Relaxed structures from a DFT study of SiH2(NEt2)2 adsorbed on amorphous Si3N4 with 4.3 NH2 and 4.3 NH per nm²

They can include metastable forms and reference structures, such as a clean host or a free molecule. Learned potentials proposed many of the starting structures, and made any amorphous part.

A slab (C8H78N94Si63), relaxed in r2SCAN+rVV10 with the first 78 atoms held:
243
Lattice="14.8504 0 0 -0.2059 15.6823 0 0 0 33" pbc="T T F"
H 13.02 4.703 5
H 5.492 12.544 5
H 11.577 2.737 5.169
H 2.224 5.796 5.18
H 4.048 10.578 5.169
H 9.546 13.637 5.18
H 4.895 0.087 5.398
H 6.408 2.757 5.417
H 12.217 7.928 5.398
H 13.73 10.598 5.417
H 0.223 4.558 5.589
H 7.545 12.399 5.589
H 4.157 3.87 5.727
H 11.479 11.711 5.727
H 0.017 7.137 5.786
H 7.34 14.978 5.786
Si 12.192 3.86 5.898
Si 4.664 11.701 5.898
H 9.923 7.277 6.009
H 2.395 15.118 6.009
H 13.265 0.943 6.179
H 5.737 8.784 6.179
N 12.342 7.451 6.282
N 4.814 15.292 6.282
H 1.965 1.413 6.474
N 8.97 2.868 6.483
N 0.587 4.529 6.536
Si 2.178 5.07 6.478
H 9.287 9.254 6.474
N 1.441 10.709 6.483
N 7.909 12.37 6.536
Si 9.501 12.911 6.478
N 3.631 4.099 6.553
H 8.647 6.42 6.608
H 5.314 6.986 6.606
N 10.953 11.94 6.553
H 1.118 14.262 6.608
H 12.636 14.827 6.606
Si 7.124 2.7 6.714
N 10.98 4.927 6.706
Si 14.446 10.541 6.714
N 3.452 12.768 6.706
N 5.484 6.014 6.828
N 12.807 13.855 6.828
Si 10.975 6.671 6.867
Si 13.918 7.426 6.882
Si 3.447 14.512 6.867
Si 6.389 15.267 6.882
N 8.33 5.551 7.019
N 0.802 13.392 7.019
N 13.073 3.293 7.276
N 5.545 11.134 7.276
N 2.119 1.667 7.433
Si 9.514 4.366 7.401
N 9.441 9.508 7.433
Si 1.986 12.207 7.401
N 6.909 1.189 7.522
Si 13.011 1.568 7.501
N 14.232 9.03 7.522
Si 5.483 9.409 7.501
Si 4.238 5.205 7.707
Si 11.56 13.046 7.707
Si 14.318 4.451 7.774
Si 6.811 5.541 7.783
N 2.79 6.118 7.84
Si 6.79 12.292 7.774
Si 14.133 13.382 7.783
N 10.112 13.959 7.84
Si 9.845 1.893 7.914
N 6.641 3.792 7.904
Si 2.317 9.735 7.914
N 13.963 11.633 7.904
N 11.346 1.037 7.985
N 3.818 8.878 7.985
N 14.023 6.166 8.137
N 6.495 14.007 8.137
N 10.729 7.092 8.543
N 3.201 14.934 8.543
Si 3.138 1.026 8.627
N 14.387 1.168 8.561
Si 0.962 2.193 8.616
Si 10.461 8.867 8.628
N 6.859 9.008 8.562
Si 8.284 10.034 8.616
N 9.862 3.392 8.787
Si 2.901 7.546 8.839
N 2.335 11.233 8.788
Si 10.225 15.386 8.838
N 9.028 0.709 8.89
N 1.499 8.551 8.89
N 4.623 1.681 8.99
Si 5.541 3.094 9.036
N 0.448 3.791 8.997
N 11.945 9.525 8.999
Si 12.865 10.937 9.04
N 7.77 11.632 8.997
Si 7.383 1.086 9.215
Si 14.704 8.926 9.217
N 4.677 4.533 9.342
N 6.421 6.383 9.318
N 12.001 12.376 9.343
N 13.744 14.227 9.316
N 2.147 1.866 9.808
Si 13.797 6.344 9.823
N 9.469 9.705 9.808
Si 6.27 14.186 9.822
Si 14.512 0.033 9.898
Si 6.984 7.872 9.899
N 6.787 2.482 10.089
Si 11.022 6.258 10.102
N 14.112 10.325 10.095
Si 3.495 14.102 10.1
N 6.358 0.112 10.254
N 12.508 5.324 10.271
N 13.679 7.953 10.254
N 4.981 13.168 10.269
Si 10.184 3.415 10.45
Si 5.724 5.363 10.51
N 3.515 7.373 10.46
Si 2.657 11.259 10.451
Si 13.045 13.21 10.51
N 10.84 15.21 10.458
Si 4.928 1.018 10.608
Si 0.703 4.342 10.62
N 0.392 5.977 10.593
N 8.423 7.306 10.621
Si 12.247 8.854 10.616
Si 8.028 12.183 10.619
N 7.717 13.819 10.592
N 0.898 15.152 10.618
N 11.711 2.662 10.83
N 9.954 5.093 10.763
N 4.183 10.508 10.84
N 2.427 12.937 10.76
N 11.073 7.671 11.142
N 3.55 15.515 11.142
N 2.307 4.332 11.239
N 9.632 12.17 11.237
N 13.688 0.747 11.268
Si 11.936 0.948 11.276
Si 2.69 2.666 11.259
N 6.162 8.59 11.268
Si 4.41 8.79 11.278
Si 10.013 10.504 11.261
Si 12.737 3.981 11.399
N 7.165 4.745 11.382
Si 8.518 5.779 11.428
Si 5.211 11.829 11.401
N 14.488 12.594 11.376
Si 0.991 13.626 11.425
N 9.085 2.651 11.514
Si 7.443 3.055 11.544
Si 3.104 5.924 11.541
H 0.523 6.463 11.473
N 1.557 10.493 11.516
Si -0.081 10.91 11.541
Si 10.428 13.762 11.541
H 7.847 14.31 11.469
N 4.337 2.341 11.572
N 14.401 3.465 11.583
N 11.661 10.177 11.585
N 6.873 11.311 11.583
Si 2.145 0.119 11.838
Si 9.463 7.958 11.841
N 4.755 5.662 11.894
N 12.079 13.502 11.897
Si 14.695 1.881 12.226
H 9.494 2.058 12.227
Si 7.166 9.727 12.225
H 1.972 9.908 12.233
N 1.623 1.704 12.318
N 8.941 9.543 12.316
H 4.824 2.613 12.42
H 12.121 10.442 12.449
H 5.086 5.175 12.714
H 12.41 13.027 12.724
N 11.321 0.928 12.905
N 2.15 6.464 12.853
N 8.997 6.64 12.885
N 3.805 8.761 12.91
N 9.482 14.301 12.857
N 1.472 14.482 12.878
N 6.725 2.426 12.983
N 12.312 4.562 12.964
N 14.069 10.344 13.03
N 4.787 12.434 12.96
H 6.746 1.419 13.092
H 11.379 4.93 13.088
H 3.861 12.825 13.063
H 2.158 7.411 13.196
H 14.159 9.355 13.23
H 9.447 15.258 13.167
H 11.542 0.086 13.423
H 11.718 1.706 13.423
H 1.599 5.816 13.389
H 4.036 7.909 13.409
H 4.23 9.523 13.432
H 8.877 13.669 13.352
H 9.581 6.266 13.619
H 2.034 14.105 13.627
H 12.582 3.978 13.744
H 5.025 11.847 13.748
N 14.054 1.809 13.835
N 6.519 9.672 13.833
H 14.37 10.863 13.845
H 6.974 2.837 13.877
H 4.573 0.562 14.119
H 6.279 15.001 14.081
H 13.892 0.863 14.159
H 9.024 4.101 14.165
H 6.872 5.111 14.158
H 6.41 8.729 14.187
H 14.656 2.265 14.511
H 7.105 10.174 14.491
H 7.843 0.27 14.734
H 4.041 2.122 14.681
H 5.301 4.52 14.673
H 2.258 0.472 15.029
C 4.318 1.122 15.028
H 9.162 2.547 14.983
C 6.249 4.926 15.043
C 6.874 15.208 14.975
C 9.233 3.628 15.128
H 5.442 6.921 15.069
H 7.381 14.276 15.24
H 10.266 3.866 15.398
C 3.112 0.488 15.711
C 5.972 6.248 15.748
N 5.489 1.236 15.897
N 6.861 3.905 15.895
H 3.11 15.142 16.019
C 6.216 -0.001 16.142
H 6.894 6.744 16.056
C 8.271 4.106 16.211
H 8.451 5.17 16.411
H 5.304 14.884 16.407
H 2.839 1.058 16.601
H 5.348 6.093 16.63
Si 5.865 2.723 16.664
H 4.552 3.399 16.846
H 6.851 0.145 17.02
H 8.492 3.58 17.145
H 6.58 2.369 17.917

A slab (C8H78N94Si63), relaxed in r2SCAN+rVV10 with the first 78 atoms held:
243
Lattice="14.8504 0 0 -0.2059 15.6823 0 0 0 33" pbc="T T F"
H 13.02 4.703 5
H 5.492 12.544 5
H 11.577 2.737 5.169
H 2.224 5.796 5.18
H 4.048 10.578 5.169
H 9.546 13.637 5.18
H 4.895 0.087 5.398
H 6.408 2.757 5.417
H 12.217 7.928 5.398
H 13.73 10.598 5.417
H 0.223 4.558 5.589
H 7.545 12.399 5.589
H 4.157 3.87 5.727
H 11.479 11.711 5.727
H 0.017 7.137 5.786
H 7.34 14.978 5.786
Si 12.192 3.86 5.898
Si 4.664 11.701 5.898
H 9.923 7.277 6.009
H 2.395 15.118 6.009
H 13.265 0.943 6.179
H 5.737 8.784 6.179
N 12.342 7.451 6.282
N 4.814 15.292 6.282
H 1.965 1.413 6.474
N 8.97 2.868 6.483
N 0.587 4.529 6.536
Si 2.178 5.07 6.478
H 9.287 9.254 6.474
N 1.441 10.709 6.483
N 7.909 12.37 6.536
Si 9.501 12.911 6.478
N 3.631 4.099 6.553
H 8.647 6.42 6.608
H 5.314 6.986 6.606
N 10.953 11.94 6.553
H 1.118 14.262 6.608
H 12.636 14.827 6.606
Si 7.124 2.7 6.714
N 10.98 4.927 6.706
Si 14.446 10.541 6.714
N 3.452 12.768 6.706
N 5.484 6.014 6.828
N 12.807 13.855 6.828
Si 10.975 6.671 6.867
Si 13.918 7.426 6.882
Si 3.447 14.512 6.867
Si 6.389 15.267 6.882
N 8.33 5.551 7.019
N 0.802 13.392 7.019
N 13.073 3.293 7.276
N 5.545 11.134 7.276
N 2.119 1.667 7.433
Si 9.514 4.366 7.401
N 9.441 9.508 7.433
Si 1.986 12.207 7.401
N 6.909 1.189 7.522
Si 13.011 1.568 7.501
N 14.232 9.03 7.522
Si 5.483 9.409 7.501
Si 4.238 5.205 7.707
Si 11.56 13.046 7.707
Si 14.318 4.451 7.774
Si 6.811 5.541 7.783
N 2.79 6.118 7.84
Si 6.79 12.292 7.774
Si 14.133 13.382 7.783
N 10.112 13.959 7.84
Si 9.845 1.893 7.914
N 6.641 3.792 7.904
Si 2.317 9.735 7.914
N 13.963 11.633 7.904
N 11.346 1.037 7.985
N 3.818 8.878 7.985
N 14.023 6.166 8.137
N 6.495 14.007 8.137
N 10.729 7.092 8.543
N 3.201 14.934 8.543
Si 3.138 1.026 8.627
N 14.388 1.168 8.56
Si 0.962 2.194 8.615
Si 10.46 8.867 8.628
N 6.859 9.005 8.561
Si 8.283 10.033 8.617
N 9.863 3.392 8.787
Si 2.901 7.545 8.838
N 2.333 11.233 8.788
Si 10.225 15.387 8.837
N 9.028 0.709 8.891
N 1.499 8.551 8.891
N 4.623 1.682 8.989
Si 5.542 3.095 9.036
N 0.447 3.791 8.996
N 11.944 9.525 9
Si 12.865 10.937 9.04
N 7.767 11.63 9
Si 7.382 1.085 9.214
Si 14.704 8.926 9.216
N 4.678 4.534 9.343
N 6.425 6.38 9.32
N 12.002 12.377 9.344
N 13.748 14.226 9.316
N 2.147 1.865 9.807
Si 13.797 6.345 9.823
N 9.468 9.703 9.809
Si 6.272 14.186 9.824
Si 14.517 0.032 9.897
Si 6.986 7.869 9.9
N 6.789 2.483 10.086
Si 11.021 6.259 10.102
N 14.113 10.325 10.095
Si 3.496 14.102 10.101
N 6.357 0.113 10.253
N 12.507 5.325 10.27
N 13.678 7.954 10.254
N 4.981 13.167 10.27
Si 2.657 11.258 10.45
Si 10.184 3.415 10.451
Si 5.727 5.36 10.514
N 3.515 7.372 10.458
Si 13.05 13.208 10.51
N 10.845 15.21 10.456
Si 4.926 1.018 10.607
Si 0.704 4.344 10.619
N 0.393 5.979 10.591
N 8.423 7.303 10.627
Si 12.246 8.853 10.616
Si 8.026 12.184 10.623
N 7.716 13.819 10.596
N 0.901 15.151 10.621
N 11.712 2.66 10.827
N 9.955 5.093 10.763
N 4.183 10.503 10.83
N 2.429 12.936 10.762
N 11.073 7.671 11.143
N 3.55 15.515 11.143
N 2.307 4.333 11.237
N 9.632 12.17 11.238
N 13.693 0.748 11.266
Si 11.943 0.948 11.272
Si 2.689 2.667 11.258
N 6.162 8.59 11.266
Si 4.411 8.788 11.273
Si 10.012 10.503 11.261
Si 12.737 3.981 11.395
N 7.166 4.742 11.389
Si 8.519 5.776 11.434
Si 5.206 11.825 11.397
N 14.492 12.594 11.378
Si 0.995 13.626 11.43
N 9.087 2.656 11.518
Si 7.442 3.05 11.544
Si 3.107 5.924 11.541
H 0.53 6.465 11.47
N 1.559 10.494 11.518
Si -0.08 10.909 11.541
Si 10.434 13.762 11.534
H 7.862 14.304 11.476
N 4.335 2.341 11.571
N 14.4 3.468 11.581
N 11.661 10.177 11.585
N 6.87 11.313 11.59
Si 2.146 0.121 11.842
Si 9.464 7.956 11.845
N 4.757 5.662 11.895
N 12.084 13.5 11.896
Si 14.697 1.885 12.224
H 9.486 2.036 12.214
Si 7.165 9.725 12.227
H 1.971 9.897 12.227
N 1.62 1.707 12.315
N 8.941 9.543 12.317
H 4.815 2.617 12.422
H 12.12 10.44 12.45
H 5.096 5.208 12.731
H 12.413 13.014 12.718
N 2.144 6.471 12.843
N 9.467 14.329 12.823
N 11.348 0.925 12.912
N 9.003 6.637 12.889
N 3.809 8.76 12.908
N 1.475 14.485 12.883
H 6.666 1.382 13.006
N 6.718 2.393 12.963
N 12.303 4.561 12.959
N 14.069 10.34 13.029
N 4.756 12.413 12.956
H 3.817 12.774 13.05
H 11.37 4.932 13.073
H 2.177 7.414 13.197
H 14.152 9.349 13.222
H 9.573 15.263 13.187
H 11.633 0.097 13.424
H 11.744 1.716 13.411
H 1.616 5.819 13.399
H 4.061 7.916 13.412
H 4.222 9.533 13.422
H 9.037 13.675 13.455
H 9.587 6.263 13.624
H 2.043 14.112 13.63
H 12.567 3.976 13.742
H 5.002 11.827 13.743
N 14.055 1.823 13.834
N 6.519 9.661 13.835
H 14.38 10.85 13.846
H 7.019 2.722 13.876
H 5.899 15.079 13.89
H 4.254 0.574 14.039
H 13.924 0.878 14.174
H 8.687 4.113 14.234
H 6.39 8.714 14.174
H 7.565 15.552 14.159
H 7.15 13.071 14.393
H 14.654 2.302 14.497
H 6.884 5.442 14.532
H 7.112 10.143 14.501
H 5.541 4.289 14.615
C 6.674 15.165 14.663
H 9.505 2.687 14.824
H 4.335 2.085 14.939
C 4.127 1.016 15.03
C 8.962 3.577 15.155
C 6.169 4.96 15.205
C 6.974 13.774 15.212
H 3.079 0.893 15.314
H 10.8 4.682 15.424
H 5.532 5.74 15.629
N 6.466 0.432 15.694
H 6.126 13.392 15.784
N 7.763 3.132 15.862
H 7.844 13.8 15.872
C 9.888 4.46 15.984
C 5.055 0.366 16.051
H 9.422 5.413 16.239
H 4.559 14.998 16.187
H 8.911 0.898 16.288
C 6.862 4.188 16.324
Si 7.567 1.513 16.442
H 10.171 3.96 16.912
H 4.923 0.845 17.027
H 6.103 3.722 16.959
H 7.402 4.893 16.97
H 7.082 1.64 17.841

A slab (C8H78N94Si63), relaxed in r2SCAN+rVV10 with the first 78 atoms held:
243
Lattice="14.8504 0 0 -0.2059 15.6823 0 0 0 33" pbc="T T F"
H 13.02 4.703 5
H 5.492 12.544 5
H 11.577 2.737 5.169
H 2.224 5.796 5.18
H 4.048 10.578 5.169
H 9.546 13.637 5.18
H 4.895 0.087 5.398
H 6.408 2.757 5.417
H 12.217 7.928 5.398
H 13.73 10.598 5.417
H 0.223 4.558 5.589
H 7.545 12.399 5.589
H 4.157 3.87 5.727
H 11.479 11.711 5.727
H 0.017 7.137 5.786
H 7.34 14.978 5.786
Si 12.192 3.86 5.898
Si 4.664 11.701 5.898
H 9.923 7.277 6.009
H 2.395 15.118 6.009
H 13.265 0.943 6.179
H 5.737 8.784 6.179
N 12.342 7.451 6.282
N 4.814 15.292 6.282
H 1.965 1.413 6.474
N 8.97 2.868 6.483
N 0.587 4.529 6.536
Si 2.178 5.07 6.478
H 9.287 9.254 6.474
N 1.441 10.709 6.483
N 7.909 12.37 6.536
Si 9.501 12.911 6.478
N 3.631 4.099 6.553
H 8.647 6.42 6.608
H 5.314 6.986 6.606
N 10.953 11.94 6.553
H 1.118 14.262 6.608
H 12.636 14.827 6.606
Si 7.124 2.7 6.714
N 10.98 4.927 6.706
Si 14.446 10.541 6.714
N 3.452 12.768 6.706
N 5.484 6.014 6.828
N 12.807 13.855 6.828
Si 10.975 6.671 6.867
Si 13.918 7.426 6.882
Si 3.447 14.512 6.867
Si 6.389 15.267 6.882
N 8.33 5.551 7.019
N 0.802 13.392 7.019
N 13.073 3.293 7.276
N 5.545 11.134 7.276
N 2.119 1.667 7.433
Si 9.514 4.366 7.401
N 9.441 9.508 7.433
Si 1.986 12.207 7.401
N 6.909 1.189 7.522
Si 13.011 1.568 7.501
N 14.232 9.03 7.522
Si 5.483 9.409 7.501
Si 4.238 5.205 7.707
Si 11.56 13.046 7.707
Si 14.318 4.451 7.774
Si 6.811 5.541 7.783
N 2.79 6.118 7.84
Si 6.79 12.292 7.774
Si 14.133 13.382 7.783
N 10.112 13.959 7.84
Si 9.845 1.893 7.914
N 6.641 3.792 7.904
Si 2.317 9.735 7.914
N 13.963 11.633 7.904
N 11.346 1.037 7.985
N 3.818 8.878 7.985
N 14.023 6.166 8.137
N 6.495 14.007 8.137
N 10.729 7.092 8.543
N 3.201 14.934 8.543
Si 3.141 1.027 8.628
N 14.391 1.184 8.557
Si 0.968 2.203 8.614
Si 10.46 8.867 8.63
N 6.858 9.009 8.562
Si 8.285 10.033 8.617
N 9.857 3.391 8.786
Si 2.899 7.545 8.841
N 2.326 11.232 8.791
Si 10.225 15.385 8.837
N 9.029 0.709 8.892
N 1.497 8.554 8.893
N 4.627 1.681 8.996
Si 5.543 3.095 9.038
N 0.449 3.799 9
N 11.944 9.526 8.995
Si 12.858 10.94 9.038
N 7.771 11.632 8.997
Si 7.383 1.083 9.215
Si 14.7 8.927 9.221
N 4.678 4.533 9.343
N 6.42 6.385 9.315
N 12 12.382 9.339
N 13.726 14.256 9.297
N 2.156 1.878 9.804
Si 13.801 6.341 9.822
N 9.469 9.705 9.811
Si 6.277 14.183 9.824
Si 14.517 0.047 9.886
Si 6.981 7.872 9.899
N 6.789 2.48 10.095
Si 11.026 6.262 10.103
N 14.081 10.317 10.119
Si 3.504 14.102 10.099
N 13.677 7.948 10.246
N 6.362 0.11 10.255
N 12.514 5.326 10.287
N 4.986 13.165 10.269
Si 10.184 3.412 10.444
Si 5.726 5.364 10.508
N 3.511 7.37 10.463
Si 2.648 11.258 10.454
Si 13.039 13.236 10.491
N 10.843 15.203 10.457
Si 4.933 1.016 10.614
Si 0.707 4.346 10.623
N 0.401 5.983 10.595
N 8.422 7.306 10.618
Si 12.259 8.864 10.619
Si 8.027 12.177 10.622
N 7.723 13.814 10.592
N 0.911 15.17 10.589
N 11.711 2.648 10.803
N 9.96 5.091 10.758
N 4.173 10.505 10.841
N 2.435 12.94 10.758
N 11.075 7.678 11.136
N 3.553 15.516 11.139
N 2.311 4.333 11.238
N 9.63 12.164 11.249
N 13.695 0.75 11.262
Si 11.942 0.941 11.265
Si 2.698 2.67 11.258
N 6.154 8.585 11.267
Si 4.402 8.787 11.28
Si 10.01 10.495 11.271
N 14.499 12.631 11.302
Si 12.729 3.962 11.391
N 7.169 4.748 11.372
Si 8.522 5.779 11.422
Si 5.208 11.824 11.4
Si 0.998 13.646 11.394
N 9.089 2.653 11.517
Si 7.449 3.065 11.541
Si 3.112 5.92 11.548
H 0.51 6.474 11.474
N 1.535 10.496 11.515
Si -0.092 10.958 11.538
Si 10.428 13.757 11.544
H 7.856 14.301 11.472
N 4.344 2.339 11.582
N 14.399 3.473 11.589
N 11.647 10.154 11.612
N 6.87 11.302 11.58
Si 2.146 0.129 11.827
Si 9.465 7.953 11.84
N 4.763 5.659 11.893
N 12.082 13.496 11.893
Si 14.699 1.884 12.225
H 9.499 2.048 12.22
Si 7.159 9.719 12.226
N 1.623 1.71 12.31
N 8.932 9.534 12.318
H 1.955 9.948 12.259
H 4.804 2.605 12.446
H 12.183 10.583 12.36
H 5.099 5.202 12.728
H 12.419 13.007 12.71
N 9.469 14.311 12.846
N 11.337 0.922 12.898
N 2.2 6.434 12.898
N 9.004 6.63 12.877
N 3.789 8.767 12.909
N 1.457 14.493 12.859
N 6.75 2.498 13.029
N 12.254 4.468 12.971
N 4.787 12.423 12.959
H 11.3 4.78 13.093
H 14.619 7.799 13.107
N 14.016 10.628 13.064
H 3.876 12.842 13.072
H 6.837 1.508 13.228
H 2.125 7.395 13.188
H 9.503 15.256 13.193
H 1.54 5.81 13.331
H 11.591 0.084 13.411
H 11.736 1.703 13.41
H 13.706 6.309 13.4
H 3.999 7.92 13.426
H 4.207 9.535 13.427
H 8.931 13.667 13.401
H 14.048 9.72 13.509
H 9.586 6.249 13.609
H 12.922 7.861 13.621
H 2.016 14.112 13.608
H 12.545 3.866 13.73
N 14.059 1.809 13.834
H 7.051 3.015 13.845
C 13.87 7.33 13.752
N 6.511 9.662 13.833
H 14.269 11.324 13.755
H 5.032 11.847 13.752
H 13.913 0.86 14.158
H 6.378 8.719 14.18
H 1.26 9.119 14.387
H 11.054 9.3 14.395
H 14.667 2.266 14.505
H 7.099 10.153 14.497
H 9.857 11.434 14.572
H 12.15 10.586 14.825
C 14.299 7.358 15.211
C 11.319 9.988 15.209
H 9.603 7.821 15.318
H 0.347 6.744 15.357
C 1.008 9.257 15.448
C 10.133 10.902 15.486
H 11.001 6.772 15.589
H 0.967 10.34 15.607
N 14.535 8.711 15.712
H 13.517 6.887 15.819
H 9.257 10.333 15.807
H 3.083 9.124 16.041
C 10.218 7.352 16.088
H 2.221 7.592 16.156
C 2.125 8.669 16.305
H 10.372 11.63 16.265
N 11.797 9.259 16.379
H 9.579 6.663 16.646
Si 13.435 9.383 16.853
C 10.831 8.384 17.028
H 13.891 10.798 16.971
H 1.936 8.851 17.364
H 10.023 8.972 17.485
H 11.342 7.878 17.851
H 13.472 8.707 18.182

A slab (C8H78N94Si63), relaxed in r2SCAN+rVV10 with the first 78 atoms held:
243
Lattice="14.8504 0 0 -0.2059 15.6823 0 0 0 33" pbc="T T F"
H 13.02 4.703 5
H 5.492 12.544 5
H 11.577 2.737 5.169
H 2.224 5.796 5.18
H 4.048 10.578 5.169
H 9.546 13.637 5.18
H 4.895 0.087 5.398
H 6.408 2.757 5.417
H 12.217 7.928 5.398
H 13.73 10.598 5.417
H 0.223 4.558 5.589
H 7.545 12.399 5.589
H 4.157 3.87 5.727
H 11.479 11.711 5.727
H 0.017 7.137 5.786
H 7.34 14.978 5.786
Si 12.192 3.86 5.898
Si 4.664 11.701 5.898
H 9.923 7.277 6.009
H 2.395 15.118 6.009
H 13.265 0.943 6.179
H 5.737 8.784 6.179
N 12.342 7.451 6.282
N 4.814 15.292 6.282
H 1.965 1.413 6.474
N 8.97 2.868 6.483
N 0.587 4.529 6.536
Si 2.178 5.07 6.478
H 9.287 9.254 6.474
N 1.441 10.709 6.483
N 7.909 12.37 6.536
Si 9.501 12.911 6.478
N 3.631 4.099 6.553
H 8.647 6.42 6.608
H 5.314 6.986 6.606
N 10.953 11.94 6.553
H 1.118 14.262 6.608
H 12.636 14.827 6.606
Si 7.124 2.7 6.714
N 10.98 4.927 6.706
Si 14.446 10.541 6.714
N 3.452 12.768 6.706
N 5.484 6.014 6.828
N 12.807 13.855 6.828
Si 10.975 6.671 6.867
Si 13.918 7.426 6.882
Si 3.447 14.512 6.867
Si 6.389 15.267 6.882
N 8.33 5.551 7.019
N 0.802 13.392 7.019
N 13.073 3.293 7.276
N 5.545 11.134 7.276
N 2.119 1.667 7.433
Si 9.514 4.366 7.401
N 9.441 9.508 7.433
Si 1.986 12.207 7.401
N 6.909 1.189 7.522
Si 13.011 1.568 7.501
N 14.232 9.03 7.522
Si 5.483 9.409 7.501
Si 4.238 5.205 7.707
Si 11.56 13.046 7.707
Si 14.318 4.451 7.774
Si 6.811 5.541 7.783
N 2.79 6.118 7.84
Si 6.79 12.292 7.774
Si 14.133 13.382 7.783
N 10.112 13.959 7.84
Si 9.845 1.893 7.914
N 6.641 3.792 7.904
Si 2.317 9.735 7.914
N 13.963 11.633 7.904
N 11.346 1.037 7.985
N 3.818 8.878 7.985
N 14.023 6.166 8.137
N 6.495 14.007 8.137
N 10.729 7.092 8.543
N 3.201 14.934 8.543
Si 3.139 1.027 8.628
N 14.39 1.174 8.557
Si 0.964 2.198 8.615
Si 10.46 8.867 8.628
N 6.86 9.008 8.56
Si 8.284 10.033 8.616
N 9.858 3.391 8.787
Si 2.903 7.546 8.837
N 2.328 11.232 8.79
Si 10.224 15.385 8.837
N 9.028 0.709 8.892
N 1.499 8.552 8.894
N 4.624 1.683 8.999
Si 5.543 3.096 9.039
N 0.447 3.794 9
N 11.945 9.525 8.995
Si 12.861 10.938 9.038
N 7.77 11.631 8.996
Si 7.382 1.084 9.216
Si 14.703 8.926 9.219
N 4.679 4.535 9.343
N 6.425 6.383 9.316
N 12 12.379 9.341
N 13.737 14.238 9.307
N 2.151 1.871 9.806
Si 13.798 6.341 9.824
N 9.469 9.705 9.809
Si 6.272 14.185 9.823
Si 14.515 0.038 9.891
Si 6.986 7.872 9.898
N 6.789 2.483 10.095
Si 11.023 6.259 10.102
N 14.097 10.321 10.106
Si 3.498 14.102 10.1
N 6.359 0.112 10.255
N 12.509 5.324 10.277
N 13.679 7.951 10.254
N 4.982 13.167 10.269
Si 10.183 3.414 10.447
Si 5.727 5.366 10.509
N 3.524 7.37 10.453
Si 2.652 11.259 10.453
Si 13.041 13.222 10.502
N 10.84 15.205 10.456
Si 4.929 1.016 10.616
Si 0.703 4.341 10.625
N 0.392 5.976 10.596
N 8.425 7.307 10.622
Si 12.252 8.859 10.614
Si 8.026 12.18 10.62
N 7.718 13.816 10.591
N 0.904 15.16 10.605
N 11.709 2.653 10.815
N 9.957 5.092 10.761
N 4.178 10.505 10.833
N 2.429 12.939 10.759
N 11.075 7.674 11.139
N 3.549 15.515 11.141
N 2.309 4.331 11.238
N 9.63 12.168 11.24
N 13.69 0.746 11.259
Si 11.939 0.942 11.268
Si 2.693 2.667 11.26
N 6.16 8.588 11.263
Si 4.41 8.789 11.271
Si 10.01 10.501 11.265
N 14.492 12.613 11.346
Si 12.732 3.969 11.392
N 7.169 4.75 11.379
Si 8.523 5.781 11.43
Si 5.208 11.825 11.398
Si 0.994 13.636 11.413
N 9.087 2.654 11.519
Si 7.448 3.065 11.543
Si 3.112 5.922 11.535
H 0.536 6.476 11.466
N 1.546 10.5 11.522
Si -0.088 10.934 11.539
Si 10.426 13.76 11.541
H 7.853 14.302 11.471
N 4.342 2.339 11.585
N 14.396 3.465 11.586
N 11.652 10.165 11.595
N 6.871 11.305 11.58
Si 2.144 0.124 11.836
Si 9.465 7.958 11.843
N 4.761 5.662 11.894
N 12.078 13.498 11.896
Si 14.694 1.879 12.227
H 9.499 2.048 12.221
Si 7.163 9.722 12.224
H 1.959 9.914 12.24
N 1.621 1.707 12.314
N 8.937 9.542 12.317
H 12.148 10.516 12.408
H 4.792 2.599 12.457
H 5.084 5.17 12.714
H 12.413 13.014 12.716
N 2.167 6.473 12.839
N 9.464 14.309 12.843
N 11.328 0.92 12.898
N 9.006 6.638 12.883
N 3.8 8.768 12.901
N 1.464 14.488 12.871
N 6.749 2.492 13.03
N 12.275 4.518 12.963
N 14.03 10.466 13.043
N 4.785 12.417 12.959
H 11.327 4.845 13.081
H 3.868 12.823 13.073
H 6.819 1.497 13.211
H 2.15 7.428 13.158
H 9.488 15.255 13.189
H 14.036 9.491 13.311
H 11.573 0.075 13.405
H 11.745 1.689 13.415
H 1.57 5.848 13.356
H 4.026 7.921 13.412
H 4.208 9.539 13.42
H 8.926 13.66 13.392
H 9.582 6.264 13.624
H 2.028 14.11 13.618
H 12.557 3.926 13.735
H 14.041 6.144 13.665
H 12.217 7.719 13.714
H 14.718 7.757 13.688
H 5.035 11.837 13.748
N 14.042 1.776 13.827
H 7.078 2.986 13.849
N 6.516 9.653 13.831
H 14.335 11.022 13.831
H 13.912 0.82 14.136
H 6.368 8.706 14.157
H 2.966 3.64 14.324
C 14.17 7.025 14.3
H 14.616 2.253 14.512
H 0.273 4.335 14.502
H 7.119 10.115 14.502
C 12.781 7.556 14.637
H 4.627 4.125 14.714
H 1.007 9.239 14.928
C 3.651 3.876 15.142
H 12.236 6.825 15.241
H 12.809 8.498 15.188
H 2.97 5.904 15.334
N 0.132 6.647 15.451
H 2.364 8.281 15.515
H 3.777 2.972 15.742
Si 0.363 4.992 15.84
C 1.422 8.746 15.811
C 3.113 5.033 15.98
C 0.466 7.709 16.39
H 1.638 9.521 16.549
N 1.848 4.723 16.643
H 14.2 4.369 16.746
H 3.852 5.326 16.735
H 14.408 8.207 16.754
H 0.937 7.246 17.262
H 2.747 3.239 17.819
C 1.972 4.01 17.908
H 1.037 3.481 18.108
H 3.201 5.505 18.901
C 2.292 4.929 19.083
H 1.474 5.633 19.248
H 2.439 4.354 20
